Relaxed structures: R-3m RbLuO2(0001) on F-43m GaAs(100)

10 cells of RbLuO2(0001) on 6 of GaAs(100), with [1-100] along [001]; the film is strained by +0.7% and −3.1% in the plane and +0.6% along its normal. The learned potential PET-MAD placed the film on the substrate, for up to three pairs of terminations. DFT then relaxed up to 6 Å on each side of the interface, with the rest of the substrate held and the rest of the film rigid, and the same atoms of each slab alone.

The interface (48 As, 48 Ga, 30 Lu, 60 O and 30 Rb atoms), relaxed in r2SCAN+rVV10:
216
Lattice="3.9949 3.9949 0 -11.9848 11.9848 0 0 0 56" pbc="T T F"
Ga 0.001 -0.001 6.749
Ga -3.994 3.994 6.749
Ga -7.989 7.989 6.749
As -0.006 2.286 6.844
As -0.003 5.702 6.844
As -4.001 6.281 6.844
As -3.998 9.697 6.844
As -7.996 10.276 6.844
As -7.993 13.692 6.844
Ga 1.994 1.995 8.352
Ga -2.001 5.99 8.352
Ga 1.993 5.991 8.351
Ga -5.996 9.985 8.352
Ga -2.002 9.986 8.351
Ga -5.997 13.981 8.351
As -2 3.992 9.799
As 1.999 3.991 9.798
As -5.995 7.987 9.799
As -1.996 7.986 9.798
As -9.99 11.982 9.799
As -5.991 11.981 9.798
Ga 0 0 11.207
Ga -3.995 3.995 11.207
Ga 0 3.995 11.207
Ga -7.99 7.99 11.207
Ga -3.995 7.99 11.207
Ga -7.99 11.985 11.207
As 0 1.998 12.619
As -3.995 5.992 12.619
As 0 5.992 12.619
As -7.99 9.987 12.619
As -3.995 9.987 12.619
As -7.99 13.982 12.619
Ga -1.997 1.998 14.031
Ga 1.997 1.997 14.031
Ga -5.992 5.992 14.031
Ga -1.997 5.992 14.031
Ga -9.987 9.987 14.031
Ga -5.992 9.987 14.031
As -1.997 3.995 15.444
As 1.997 3.995 15.444
As -5.992 7.99 15.444
As -1.997 7.99 15.444
As -9.987 11.985 15.444
As -5.992 11.985 15.444
Ga 0 0 16.856
Ga -3.995 3.995 16.856
Ga 0 3.995 16.856
Ga -7.99 7.99 16.856
Ga -3.995 7.99 16.856
Ga -7.99 11.985 16.856
As 0 1.998 18.269
As -3.995 5.992 18.269
As 0 5.992 18.269
As -7.99 9.987 18.269
As -3.995 9.987 18.269
As -7.99 13.982 18.269
Ga -1.997 1.998 19.681
Ga 1.998 1.998 19.681
Ga -5.992 5.992 19.681
Ga -1.997 5.992 19.681
Ga -9.987 9.987 19.681
Ga -5.992 9.987 19.681
As -1.997 3.995 21.094
As 1.997 3.995 21.094
As -5.992 7.99 21.094
As -1.997 7.99 21.094
As -9.987 11.985 21.094
As -5.992 11.985 21.094
Ga 0.001 3.991 22.497
Ga 3.995 3.993 22.511
Ga -7.99 7.994 22.507
Ga -3.995 7.993 22.494
Ga 0 7.989 22.502
Ga -7.99 11.987 22.501
As 0.001 2.003 23.924
As -3.994 5.999 23.906
As -0.001 5.985 23.911
As -7.989 9.996 23.924
As -3.995 9.983 23.914
As -7.991 13.974 23.93
Ga -5.988 5.99 25.348
Ga -2 5.993 25.344
Ga 1.994 1.996 25.376
Ga 1.991 5.997 25.358
Ga -9.984 9.985 25.373
Ga -5.987 9.989 25.362
As -2.308 4.006 26.862
As 2.28 4.008 26.878
As -6.279 7.982 26.859
As -1.694 7.986 26.851
As -10.279 11.978 26.893
As -5.686 11.981 26.886
Ga -0.014 4 26.992
Ga -3.987 7.988 26.986
Ga -7.983 11.978 27.002
Rb -0.195 0.251 30.234
Rb -4.941 5.094 30.236
Rb 1.33 6.567 30.236
Rb -9.794 9.835 30.235
Rb -3.482 11.369 30.233
O -0.734 2.118 32.131
O -3.123 4.511 32.133
O -5.527 6.915 32.132
O -7.925 9.305 32.13
O -10.314 11.707 32.135
O 2.535 2.988 32.215
O 0.135 5.378 32.226
O -2.256 7.783 32.204
O -4.662 10.173 32.229
O -7.052 12.573 32.21
Lu 1.168 1.619 33.203
Lu -1.232 4.012 33.2
Lu -3.624 6.415 33.206
Lu -6.028 8.806 33.198
Lu -8.42 11.207 33.203
Lu 1.953 4.798 33.31
Lu -0.446 7.198 33.305
Lu -2.841 9.593 33.304
Lu -5.241 11.991 33.311
Lu -7.635 14.389 33.303
O -0.16 0.289 34.417
O -2.56 2.686 34.419
O 0.601 3.445 34.379
O -4.954 5.084 34.415
O -1.8 5.848 34.377
O -7.353 7.48 34.419
O -4.191 8.238 34.377
O -9.75 9.878 34.417
O -6.595 10.639 34.378
O -8.986 13.037 34.376
Rb -0.732 2.116 36.495
Rb 2.464 2.915 36.495
Rb -3.129 4.513 36.495
Rb 0.067 5.312 36.495
Rb -5.526 6.91 36.495
Rb -2.33 7.709 36.495
Rb -7.923 9.307 36.495
Rb -4.727 10.106 36.495
Rb -10.32 11.704 36.495
Rb -7.124 12.503 36.495
O 1.141 1.592 38.61
O -1.256 3.989 38.61
O 1.94 4.788 38.61
O -3.653 6.386 38.61
O -0.457 7.185 38.61
O -6.05 8.783 38.61
O -2.854 9.582 38.61
O -8.447 11.18 38.61
O -5.251 11.979 38.61
O -7.648 14.376 38.61
Lu -0.2 0.252 39.736
Lu -2.597 2.648 39.736
Lu 0.599 3.447 39.736
Lu -4.994 5.045 39.736
Lu -1.798 5.845 39.736
Lu -7.391 7.442 39.736
Lu -4.195 8.242 39.736
Lu -9.788 9.839 39.736
Lu -6.592 10.638 39.736
Lu -8.989 13.035 39.736
O -0.741 2.108 40.862
O 2.455 2.907 40.862
O -3.138 4.505 40.862
O 0.058 5.304 40.862
O -5.535 6.902 40.862
O -2.339 7.701 40.862
O -7.932 9.299 40.862
O -4.736 10.098 40.862
O -10.328 11.696 40.862
O -7.133 12.495 40.862
Rb 1.133 1.584 42.976
Rb -1.264 3.981 42.976
Rb 1.932 4.78 42.976
Rb -3.661 6.378 42.976
Rb -0.465 7.177 42.976
Rb -6.058 8.775 42.976
Rb -2.862 9.574 42.976
Rb -8.455 11.172 42.976
Rb -5.259 11.97 42.976
Rb -7.656 14.368 42.976
O 3.763 4.215 45.029
O 1.367 6.612 45.029
O -1.03 9.008 45.029
O -3.427 11.405 45.029
O -5.824 13.803 45.029
O 0.601 3.449 45.063
O -1.796 5.846 45.063
O -4.193 8.243 45.063
O -6.59 10.64 45.063
O -8.987 13.037 45.063
Lu -0.749 2.101 46.174
Lu -3.146 4.498 46.174
Lu -5.543 6.895 46.174
Lu -7.94 9.292 46.174
Lu -10.337 11.688 46.174
Lu 2.432 2.884 46.261
Lu 0.035 5.281 46.261
Lu -2.362 7.678 46.261
Lu -4.759 10.075 46.261
Lu -7.156 12.472 46.261
O 1.067 1.519 47.286
O -1.33 3.916 47.286
O -3.727 6.313 47.286
O -6.124 8.71 47.286
O -8.521 11.107 47.286
O 1.931 4.78 47.362
O -0.466 7.177 47.362
O -2.863 9.574 47.362
O -5.26 11.97 47.362
O -7.657 14.367 47.362
Rb -0.185 0.262 49.255
Rb -2.582 2.659 49.255
Rb -4.979 5.056 49.255
Rb -7.376 7.453 49.255
Rb -9.773 9.85 49.255

The strained slab of R-3m RbLuO2(0001) alone (30 Lu, 60 O and 30 Rb atoms), relaxed in r2SCAN+rVV10:
120
Lattice="3.9949 3.9949 0 -11.9848 11.9848 0 0 0 33.6" pbc="T T F"
Rb 3.767 4.22 7.371
Rb -5.02 5.02 7.371
Rb 1.365 6.609 7.371
Rb -3.426 11.407 7.371
Rb -5.823 13.804 7.371
O -0.738 2.112 9.169
O -3.135 4.508 9.168
O -5.532 6.906 9.169
O -7.929 9.302 9.168
O -10.326 11.7 9.168
O 2.53 2.983 9.262
O 0.133 5.38 9.264
O -2.263 7.777 9.262
O -4.661 10.174 9.263
O -7.057 12.571 9.263
Lu 1.166 1.619 10.27
Lu -1.231 4.016 10.269
Lu -3.628 6.413 10.27
Lu -6.025 8.81 10.27
Lu -8.422 11.207 10.27
Lu 1.948 4.798 10.38
Lu -0.449 7.195 10.379
Lu -2.846 9.592 10.379
Lu -5.243 11.989 10.38
Lu -7.64 14.386 10.379
O 0.593 3.443 11.428
O -1.804 5.84 11.428
O -4.2 8.237 11.428
O -6.598 10.634 11.428
O -8.995 13.031 11.428
O -0.163 0.29 11.471
O -2.56 2.687 11.471
O -4.957 5.084 11.471
O -7.354 7.481 11.471
O -9.751 9.878 11.471
Rb -0.734 2.115 13.562
Rb 2.462 2.914 13.562
Rb -3.131 4.512 13.562
Rb 0.065 5.311 13.562
Rb -5.528 6.909 13.562
Rb -2.332 7.708 13.562
Rb -7.925 9.306 13.562
Rb -4.729 10.105 13.562
Rb -10.322 11.703 13.562
Rb -7.126 12.502 13.562
O 1.138 1.591 15.677
O -1.259 3.988 15.677
O 1.937 4.787 15.677
O -3.656 6.385 15.677
O -0.46 7.184 15.677
O -6.053 8.782 15.677
O -2.857 9.581 15.677
O -8.45 11.179 15.677
O -5.254 11.978 15.677
O -7.651 14.375 15.677
Lu -0.202 0.251 16.802
Lu -2.599 2.648 16.802
Lu 0.597 3.447 16.802
Lu -4.996 5.045 16.802
Lu -1.8 5.844 16.802
Lu -7.393 7.442 16.802
Lu -4.197 8.241 16.802
Lu -9.79 9.838 16.802
Lu -6.594 10.637 16.802
Lu -8.991 13.034 16.802
O -0.743 2.107 17.928
O 2.453 2.906 17.928
O -3.14 4.504 17.928
O 0.056 5.303 17.928
O -5.537 6.901 17.928
O -2.341 7.7 17.928
O -7.934 9.298 17.928
O -4.738 10.097 17.928
O -10.331 11.695 17.928
O -7.135 12.494 17.928
Rb 1.13 1.583 20.042
Rb -1.267 3.98 20.042
Rb 1.929 4.779 20.042
Rb -3.664 6.377 20.042
Rb -0.468 7.176 20.042
Rb -6.061 8.774 20.042
Rb -2.865 9.573 20.042
Rb -8.458 11.171 20.042
Rb -5.262 11.97 20.042
Rb -7.659 14.367 20.042
O 0.598 3.448 22.13
O 3.761 4.214 22.096
O -1.799 5.845 22.13
O 1.364 6.611 22.096
O -4.196 8.242 22.13
O -1.033 9.008 22.096
O -6.593 10.639 22.13
O -3.43 11.405 22.096
O -8.99 13.036 22.13
O -5.827 13.802 22.096
Lu -0.751 2.1 23.24
Lu -3.148 4.497 23.24
Lu -5.545 6.894 23.24
Lu -7.942 9.291 23.24
Lu -10.339 11.688 23.24
Lu 2.43 2.883 23.327
Lu 0.033 5.28 23.327
Lu -2.364 7.677 23.327
Lu -4.761 10.074 23.327
Lu -7.158 12.471 23.327
O 1.064 1.518 24.353
O -1.333 3.915 24.353
O 1.929 4.779 24.428
O -3.73 6.312 24.353
O -0.468 7.176 24.428
O -6.127 8.709 24.353
O -2.865 9.573 24.428
O -8.524 11.106 24.353
O -5.262 11.97 24.428
O -7.659 14.367 24.428
Rb -0.187 0.262 26.321
Rb -2.584 2.659 26.321
Rb -4.981 5.056 26.321
Rb -7.378 7.452 26.321
Rb -9.775 9.849 26.321

The interface (48 As, 48 Ga, 30 Lu, 60 O and 30 Rb atoms), relaxed in r2SCAN+rVV10:
216
Lattice="3.9949 3.9949 0 -11.9848 11.9848 0 0 0 57.6" pbc="T T F"
As 0.002 5.972 6.682
As -3.992 9.967 6.682
As -7.987 13.962 6.682
Ga -1.498 5.989 8.468
Ga 1.494 5.989 8.474
Ga -5.493 9.984 8.468
Ga -2.501 9.984 8.474
Ga -9.488 13.979 8.468
Ga -6.496 13.979 8.474
As -1.998 3.994 9.794
As 1.998 3.991 9.795
As -5.993 7.989 9.794
As -1.997 7.986 9.795
As -9.988 11.984 9.794
As -5.991 11.981 9.795
Ga 0 0.022 11.227
Ga -3.995 4.017 11.227
Ga -0.001 3.974 11.226
Ga -7.99 8.011 11.227
Ga -3.996 7.969 11.226
Ga -7.991 11.964 11.226
As 0 1.998 12.642
As -3.995 5.992 12.642
As 0 5.992 12.642
As -7.99 9.987 12.642
As -3.995 9.987 12.642
As -7.99 13.982 12.642
Ga -1.997 1.998 14.055
Ga 1.997 1.997 14.055
Ga -5.992 5.992 14.055
Ga -1.997 5.992 14.055
Ga -9.987 9.987 14.055
Ga -5.992 9.987 14.055
As -1.997 3.995 15.467
As 1.997 3.995 15.467
As -5.992 7.99 15.467
As -1.997 7.99 15.467
As -9.987 11.985 15.467
As -5.992 11.985 15.467
Ga 0 0 16.879
Ga -3.995 3.995 16.879
Ga 0 3.995 16.879
Ga -7.99 7.99 16.879
Ga -3.995 7.99 16.879
Ga -7.99 11.985 16.879
As 0 1.998 18.292
As -3.995 5.992 18.292
As 0 5.992 18.292
As -7.99 9.987 18.292
As -3.995 9.987 18.292
As -7.99 13.982 18.292
Ga -1.997 1.998 19.704
Ga 1.998 1.998 19.704
Ga -5.992 5.992 19.704
Ga -1.997 5.992 19.704
Ga -9.987 9.987 19.704
Ga -5.992 9.987 19.704
As -1.997 3.995 21.117
As 1.997 3.995 21.117
As -5.992 7.99 21.117
As -1.997 7.99 21.117
As -9.987 11.985 21.117
As -5.992 11.985 21.117
Ga 0 0 22.529
Ga -3.995 3.995 22.529
Ga 0 3.995 22.529
Ga -7.99 7.99 22.529
Ga -3.995 7.99 22.529
Ga -7.99 11.985 22.529
As 0 1.997 23.949
As -0.003 5.994 23.923
As -3.994 9.988 23.924
As -7.98 13.982 23.921
As -3.999 5.999 23.962
As -7.985 9.986 23.969
Ga 1.975 5.988 25.342
Ga -9.96 13.987 25.333
Ga -1.976 6.015 25.355
Ga -5.959 9.99 25.367
Ga -2.027 9.995 25.361
Ga -6.015 13.975 25.366
As -1.998 4 26.75
As 2.006 3.988 26.775
As -5.988 7.992 26.808
As -2 8.011 26.805
As -9.985 12.001 26.771
As -5.982 11.98 26.811
Ga 0.009 0.54 28.084
Ga -0.012 3.496 28.063
Ga -3.968 4.506 28.095
Ga -3.993 7.443 28.123
Ga -7.979 8.546 28.127
Ga -8.004 11.479 28.102
As -0.123 2.033 29.89
As -3.804 5.955 29.94
As -8.113 10.031 29.952
Rb 2.062 3.911 31.92
Rb -0.29 6.367 31.853
Rb -2.689 8.784 31.886
Rb -5.128 11.112 31.883
Rb -7.481 13.56 31.859
O 1.583 5.848 33.838
O -0.809 8.249 33.825
O -3.21 10.645 33.837
O -5.608 13.038 33.827
O -8.004 15.434 33.837
O 0.852 2.72 33.939
O -1.535 5.122 33.91
O -3.938 7.523 33.917
O -6.335 9.913 33.924
O -8.732 12.314 33.913
Lu -0.517 1.351 34.888
Lu -2.909 3.753 34.879
Lu -5.306 6.15 34.883
Lu -7.707 8.543 34.881
Lu -10.102 10.94 34.881
Lu 0.271 4.542 34.998
Lu -2.121 6.937 34.983
Lu -4.519 9.332 34.997
Lu -6.919 11.73 34.99
Lu -9.313 14.121 34.998
O -1.084 3.187 36.073
O 2.154 4.021 36.117
O -3.474 5.584 36.065
O -0.244 6.424 36.109
O -5.874 7.978 36.071
O -2.636 8.816 36.109
O -8.273 10.376 36.068
O -5.037 11.215 36.112
O -10.666 12.768 36.073
O -7.432 13.608 36.112
Rb 0.784 2.652 38.185
Rb -1.613 5.049 38.185
Rb 1.583 5.848 38.185
Rb -4.01 7.446 38.185
Rb -0.814 8.245 38.185
Rb -6.407 9.843 38.185
Rb -3.211 10.642 38.185
Rb -8.804 12.24 38.185
Rb -5.608 13.039 38.185
Rb -8.005 15.436 38.185
O -0.54 1.329 40.301
O -2.937 3.726 40.301
O 0.259 4.525 40.301
O -5.334 6.123 40.301
O -2.138 6.922 40.301
O -7.731 8.52 40.301
O -4.535 9.319 40.301
O -10.128 10.917 40.301
O -6.932 11.716 40.301
O -9.329 14.113 40.301
Lu -1.081 3.184 41.426
Lu 2.115 3.983 41.426
Lu -3.478 5.581 41.426
Lu -0.282 6.38 41.426
Lu -5.875 7.978 41.426
Lu -2.679 8.777 41.426
Lu -8.272 10.375 41.426
Lu -5.076 11.174 41.426
Lu -10.669 12.772 41.426
Lu -7.473 13.571 41.426
O 0.775 2.643 42.552
O -1.622 5.04 42.552
O 1.574 5.839 42.552
O -4.019 7.437 42.552
O -0.823 8.236 42.552
O -6.416 9.834 42.552
O -3.22 10.633 42.552
O -8.813 12.231 42.552
O -5.617 13.03 42.552
O -8.014 15.427 42.552
Rb -0.548 1.32 44.666
Rb -2.945 3.717 44.666
Rb 0.251 4.516 44.666
Rb -5.342 6.114 44.666
Rb -2.146 6.913 44.666
Rb -7.739 8.511 44.666
Rb -4.543 9.31 44.666
Rb -10.136 10.908 44.666
Rb -6.94 11.707 44.666
Rb -9.337 14.104 44.666
O 2.083 3.951 46.719
O -0.314 6.348 46.719
O -2.711 8.745 46.719
O -5.108 11.142 46.719
O -7.505 13.539 46.719
O -1.08 3.186 46.753
O -3.477 5.582 46.753
O -5.873 7.979 46.753
O -8.27 10.377 46.753
O -10.667 12.773 46.753
Lu 1.566 5.832 47.864
Lu -0.831 8.229 47.864
Lu -3.228 10.626 47.864
Lu -5.625 13.023 47.864
Lu -8.022 15.42 47.864
Lu 0.752 2.62 47.951
Lu -1.645 5.017 47.951
Lu -4.042 7.414 47.951
Lu -6.439 9.811 47.951
Lu -8.836 12.208 47.951
O -0.614 1.255 48.976
O -3.011 3.652 48.976
O -5.408 6.049 48.976
O -7.805 8.446 48.976
O -10.202 10.843 48.976
O 0.251 4.516 49.052
O -2.146 6.913 49.052
O -4.543 9.31 49.052
O -6.94 11.707 49.052
O -9.337 14.104 49.052
Rb 2.13 3.994 50.945
Rb -0.267 6.391 50.945
Rb -2.664 8.788 50.945
Rb -5.061 11.185 50.945
Rb -7.458 13.582 50.945
